Relaxed point defects in Cu2In2SiS6 (Cc)

Each is one defect in a periodic cell, named by the atoms that it adds and removes. Nearby atoms may have rearranged, and its site needn't be the most stable one. Unless it was free, the lattice is the bulk crystal's, which may come from another functional.

In in place of one S atom (Cu12In13S35Si6, charge -2, atomic moments summing to 0.5 μB), relaxed in r2SCAN:
66
Lattice="-5.9594 10.2173 0.0011 -5.9594 -10.2173 0.0011 -4.1722 0 11.2621" pbc="T T T"
S -5.75 -4.953 0.027
Cu -5.95 4.134 0.012
S -5.709 8.679 0.016
Cu -6.014 -2.616 0.069
In -7.783 0.527 0.069
S -5.696 1.843 0.096
S -3.936 -1.627 0.642
S -9.897 1.77 0.573
S -3.928 5.168 0.621
S -1.885 1.674 1.227
S -7.794 5.18 1.236
S -7.827 -1.683 1.285
Cu -4.177 -5.224 1.741
Cu -10.188 -1.745 1.828
Cu -4.222 1.578 1.843
Si -9.713 -5.184 2.722
Si -3.762 -1.74 2.734
Si -9.766 1.628 2.672
S -4.819 -3.473 3.306
S -10.88 -0.016 3.308
S -7.747 1.643 3.282
S -4.908 3.379 3.326
S -7.75 -5.281 3.445
S -10.618 3.428 3.397
In -6.931 6.132 3.397
In -6.951 -7.786 3.453
S -10.515 -3.374 3.467
In -7.036 -0.834 3.51
S -4.664 0.001 3.5
S -7.76 8.544 3.472
Cu -7.807 2.773 5.321
S -7.706 5.062 5.511
Cu -8.079 -4.243 5.554
S -7.692 -1.964 5.58
In -3.952 2.867 5.63
In -9.892 6.356 5.633
S -7.767 -8.702 5.665
Cu -7.975 9.394 5.693
In -9.714 -0.169 5.878
S -6.031 1.625 6.218
S -6.005 -5.127 6.26
S -11.872 -1.713 6.258
S -9.894 -5.135 6.841
In -10.019 2.601 6.759
S -3.906 -1.7 6.881
Cu -6.266 5.249 7.335
Cu -6.286 -1.549 7.373
Cu -12.526 1.771 7.616
Si -11.793 -1.693 8.344
Si -5.926 1.721 8.337
Si -11.856 5.196 8.373
S -6.959 -3.302 8.923
In -9.276 0.859 8.909
S -6.927 3.496 8.901
S -12.731 -3.462 9.04
S -12.955 -0.036 9.036
S -9.898 -8.452 9.051
In -9.203 -5.967 9.099
S -6.766 -0.034 9.086
S -12.792 3.461 9.144
S -9.893 5.179 9.112
In -9.083 7.664 9.113
S -9.892 -1.743 9.199
Cu -10.143 -9.432 11.215
In -6.066 -2.863 11.236
In -12.039 -6.352 11.256

In in place of one Cu atom (Cu11In13S36Si6, charge +2), relaxed in r2SCAN:
66
Lattice="-5.9594 10.2173 0.0011 -5.9594 -10.2173 0.0011 -4.1722 0 11.2621" pbc="T T T"
Cu -5.924 -2.574 0.007
Cu -5.979 4.185 0.005
S -5.659 8.413 0.011
S -3.877 -1.597 0.604
S -9.855 1.771 0.606
S -3.978 5.213 0.624
S -7.799 -1.715 1.262
S -1.965 1.843 1.266
S -7.821 5.046 1.273
Cu -4.212 -5.239 1.767
Cu -4.33 1.575 1.778
Cu -10.094 -1.865 1.863
Si -9.742 -5.161 2.725
Si -3.759 -1.759 2.711
Si -9.74 1.628 2.741
S -4.866 -3.465 3.262
S -10.83 -0.078 3.29
S -4.847 3.33 3.291
S -7.766 -5.124 3.431
S -7.77 1.652 3.424
S -10.603 3.415 3.445
In -7.002 -7.542 3.535
S -10.624 -3.416 3.508
In -7.003 -0.811 3.472
S -4.65 0.001 3.46
In -7.024 6.005 3.468
S -7.762 8.458 3.458
S -7.792 -8.672 5.615
Cu -8.037 -4.17 5.616
S -7.786 -1.841 5.625
In -9.926 -0.496 5.646
Cu -8.057 2.628 5.602
In -3.957 2.919 5.618
S -7.807 4.956 5.603
In -9.937 6.321 5.585
Cu -8.028 9.427 5.619
S -6.008 -5.183 6.21
S -11.96 -1.775 6.246
S -6.018 1.636 6.201
S -9.911 -5.096 6.831
S -3.939 -1.711 6.85
S -9.878 1.694 6.874
Cu -6.28 -1.564 7.403
Cu -12.238 1.821 7.386
Cu -6.292 5.248 7.358
Si -11.802 -1.64 8.34
Si -5.88 1.798 8.278
Si -11.809 5.133 8.305
S -6.967 -3.375 8.895
S -12.91 0.057 8.933
S -6.976 3.477 8.897
S -9.829 -8.372 8.954
In -9.058 7.516 8.967
In -9.016 -5.776 9.055
S -12.657 -3.43 9.081
S -9.84 -1.631 9.096
S -6.659 0.016 9.128
In -9.083 0.813 9.088
S -12.718 3.39 9.062
S -9.865 5.121 9.087
In -10.306 -9.557 11.153
In -12.051 -6.153 11.192
S -9.863 -4.913 11.245
In -11.967 0.421 11.238
S -9.901 1.86 11.222
In -6.162 -3.064 11.25

In in place of one Cu atom (Cu11In13S36Si6, charge +1, atomic moments summing to 0.7 μB), relaxed in r2SCAN:
66
Lattice="-5.9594 10.2173 0.0011 -5.9594 -10.2173 0.0011 -4.1722 0 11.2621" pbc="T T T"
Cu -5.9 -2.576 0.005
S -3.834 -1.62 0.594
S -9.765 1.845 0.588
S -3.994 5.199 0.632
S -7.768 -1.705 1.255
S -7.835 5.016 1.281
S -2.086 1.908 1.374
Cu -4.235 -5.251 1.757
Cu -10.067 -1.887 1.838
Cu -4.354 1.656 1.842
Si -9.76 -5.15 2.736
Si -3.748 -1.755 2.701
Si -9.724 1.645 2.698
S -4.867 -3.461 3.246
S -10.814 -0.077 3.227
S -7.784 -5.082 3.44
S -10.627 3.405 3.439
S -4.917 3.393 3.362
In -7.044 -7.509 3.534
S -10.63 -3.397 3.51
In -6.996 -0.803 3.473
S -4.644 0.007 3.452
S -7.782 1.649 3.469
In -7.011 5.964 3.465
S -7.762 8.437 3.471
S -7.797 -8.666 5.608
Cu -8.06 -4.141 5.608
S -7.79 -1.82 5.625
In -9.927 -0.462 5.602
Cu -8.107 2.639 5.628
S -7.821 4.957 5.614
In -9.943 6.323 5.566
Cu -8.028 9.43 5.623
In -3.968 2.914 5.687
S -6.026 -5.162 6.198
S -11.946 -1.75 6.243
S -6.063 1.651 6.194
S -9.909 -5.056 6.825
S -3.917 -1.741 6.873
S -9.912 1.697 6.889
Cu -6.288 5.248 7.35
Cu -6.262 -1.566 7.401
Cu -12.269 1.822 7.394
Si -11.788 -1.632 8.34
Si -5.853 1.806 8.267
Si -11.808 5.123 8.294
S -9.782 -8.333 8.815
S -6.93 -3.373 8.901
S -12.906 0.052 8.94
S -6.942 3.48 8.924
In -9.063 -5.807 9.045
S -9.852 5.029 9.039
In -9.052 7.429 8.983
S -12.627 -3.438 9.067
S -9.827 -1.623 9.097
S -6.651 0.021 9.098
In -9.057 0.824 9.087
S -12.737 3.4 9.055
In -10.326 -9.605 11.172
S -9.88 -4.918 11.237
In -11.959 0.443 11.241
S -9.881 1.849 11.226
In -12.058 -6.189 11.254
In -6.102 -3.089 11.257
Cu -10.164 4.164 11.253
S -9.775 8.248 11.258

In in place of one Si atom (Cu12In13S36Si5, charge -1), relaxed in r2SCAN:
66
Lattice="-5.9594 10.2173 0.0011 -5.9594 -10.2173 0.0011 -4.1722 0 11.2621" pbc="T T T"
In -1.86 -2.941 0.007
S -9.894 1.841 0.313
S -3.888 -1.635 0.599
S -3.917 5.18 0.606
S -7.82 -1.649 1.249
S -1.816 1.732 1.238
S -7.847 5.082 1.228
Cu -4.322 -5.19 1.739
Cu -4.172 1.593 1.74
Cu -10.197 -1.758 1.813
Si -9.732 -5.16 2.71
Si -3.754 -1.743 2.701
In -9.648 1.739 2.674
S -4.994 -3.341 3.286
S -11.015 -0.138 3.34
S -4.876 3.36 3.282
S -10.642 -3.411 3.434
S -4.556 0.045 3.432
In -6.995 5.888 3.446
In -6.932 -7.627 3.471
S -7.793 -5.17 3.461
In -6.914 -0.856 3.484
S -7.79 8.333 3.493
S -7.492 1.573 3.596
S -10.691 3.694 3.563
In -9.947 -0.524 5.54
S -7.793 -8.682 5.598
Cu -8.068 -4.213 5.634
S -7.804 -1.886 5.614
Cu -8.058 2.602 5.643
In -3.966 2.893 5.606
S -7.818 4.926 5.617
In -9.952 6.314 5.552
Cu -8.019 9.406 5.627
S -6.019 -5.15 6.249
S -11.954 -1.837 6.242
S -5.988 1.62 6.26
S -3.94 -1.73 6.848
S -9.903 1.653 6.841
S -9.904 -5.144 6.866
Cu -6.298 -1.57 7.383
Cu -12.244 1.822 7.375
Cu -6.299 5.233 7.381
Si -11.809 -1.675 8.328
Si -5.857 1.761 8.342
Si -11.817 5.188 8.335
S -6.941 -3.334 8.947
S -12.88 0.039 8.885
S -6.94 3.47 8.931
S -12.687 3.407 9.036
S -9.86 -8.476 9.053
In -9.093 -6.039 9.081
S -12.709 -3.429 9.085
S -9.851 -1.673 9.08
S -6.749 -0.008 9.074
In -9.115 0.784 9.053
S -9.861 5.161 9.088
In -9.104 7.613 9.059
S -9.897 -4.913 11.191
In -12.032 0.524 11.232
S -9.855 1.842 11.214
S -9.871 8.647 11.225
Cu -10.119 -9.483 11.255
In -12.005 -6.311 11.261
Cu -10.149 -2.561 11.258
Cu -10.121 4.18 11.252
